Relaxed structures: Pnna GeAsSe(001) on P-31m Li2ZrF6(20-21)

2 cells of GeAsSe(001) on 2 of Li2ZrF6(20-21), with [100] along [1-210]; the film is strained by −0.4% and −3.6% in the plane and +2.4% along its normal. The learned potential PET-MAD placed the film on the substrate, for up to three pairs of terminations. DFT then relaxed up to 6 Å on each side of the interface, with the rest of the substrate held and the rest of the film rigid, and the same atoms of each slab alone.

The strained slab of Pnna GeAsSe(001) alone (32 As, 32 Ge and 32 Se atoms), relaxed in r2SCAN+rVV10:
96
Lattice="4.9053 0 0 0 20.3051 0 0 0 35.84" pbc="T T F"
Se 3.763 5.348 7.099
Se 1.968 8.516 7.098
Se 3.762 15.501 7.099
Se 1.966 18.669 7.097
As 4.451 0.985 7.375
As 1.278 2.724 7.376
As 4.452 11.137 7.377
As 1.278 12.877 7.377
Ge 2.865 6.931 8.575
Ge 2.863 17.085 8.574
Ge 0.208 4.389 8.795
Ge 0.617 9.472 8.794
Ge 0.206 14.542 8.795
Ge 0.615 19.625 8.794
Ge 2.865 1.854 9.02
Ge 2.865 12.007 9.02
As 1.277 6.056 10.218
As 4.453 7.806 10.219
As 1.275 16.21 10.218
As 4.451 17.959 10.218
Se 1.974 0.263 10.492
Se 3.755 3.445 10.493
Se 1.974 10.416 10.493
Se 3.754 13.598 10.493
Se 4.433 0.285 13.22
Se 1.308 3.396 13.218
Se 4.433 10.437 13.22
Se 1.308 13.549 13.218
As 3.73 6.027 13.424
As 2.012 7.811 13.427
As 3.73 16.179 13.424
As 2.012 17.964 13.427
Ge 0.422 1.84 14.731
Ge 0.422 11.992 14.731
Ge 2.674 4.382 14.888
Ge 3.074 9.45 14.894
Ge 2.674 14.535 14.888
Ge 3.074 19.603 14.894
Ge 0.421 6.915 15.053
Ge 0.421 17.068 15.053
As 2.023 0.95 16.357
As 3.732 2.737 16.358
As 2.023 11.102 16.357
As 3.732 12.89 16.358
Se 1.317 5.364 16.568
Se 4.439 8.471 16.568
Se 1.317 15.517 16.568
Se 4.439 18.623 16.568
Se 3.768 5.365 19.272
Se 1.99 8.474 19.27
Se 3.768 15.517 19.272
Se 1.99 18.627 19.27
As 4.474 0.946 19.481
As 1.279 2.735 19.487
As 4.474 11.098 19.481
As 1.279 12.888 19.487
Ge 2.872 6.916 20.786
Ge 2.872 17.069 20.786
Ge 0.213 4.373 20.955
Ge 0.63 9.458 20.95
Ge 0.213 14.526 20.955
Ge 0.63 19.61 20.95
Ge 2.879 1.841 21.11
Ge 2.879 11.994 21.11
As 1.273 6.026 22.409
As 4.466 7.813 22.41
As 1.273 16.178 22.409
As 4.466 17.965 22.41
Se 1.984 0.293 22.628
Se 3.761 3.392 22.633
Se 1.984 10.446 22.628
Se 3.761 13.545 22.633
Se 1.284 3.447 25.349
Se 1.284 13.599 25.349
Se 4.45 0.265 25.352
Se 4.45 10.418 25.352
As 3.727 6.049 25.624
As 2.006 7.818 25.628
As 3.727 16.202 25.624
As 2.006 17.971 25.628
Ge 0.416 1.858 26.831
Ge 0.416 12.011 26.831
Ge 2.643 4.392 27.047
Ge 2.643 14.545 27.047
Ge 3.089 9.479 27.051
Ge 3.089 19.631 27.051
Ge 0.414 6.932 27.259
Ge 0.414 17.084 27.259
As 2.003 0.982 28.478
As 3.73 2.732 28.474
As 2.003 11.135 28.478
As 3.73 12.884 28.474
Se 1.305 5.359 28.75
Se 4.431 8.504 28.749
Se 1.305 15.511 28.75
Se 4.431 18.657 28.749
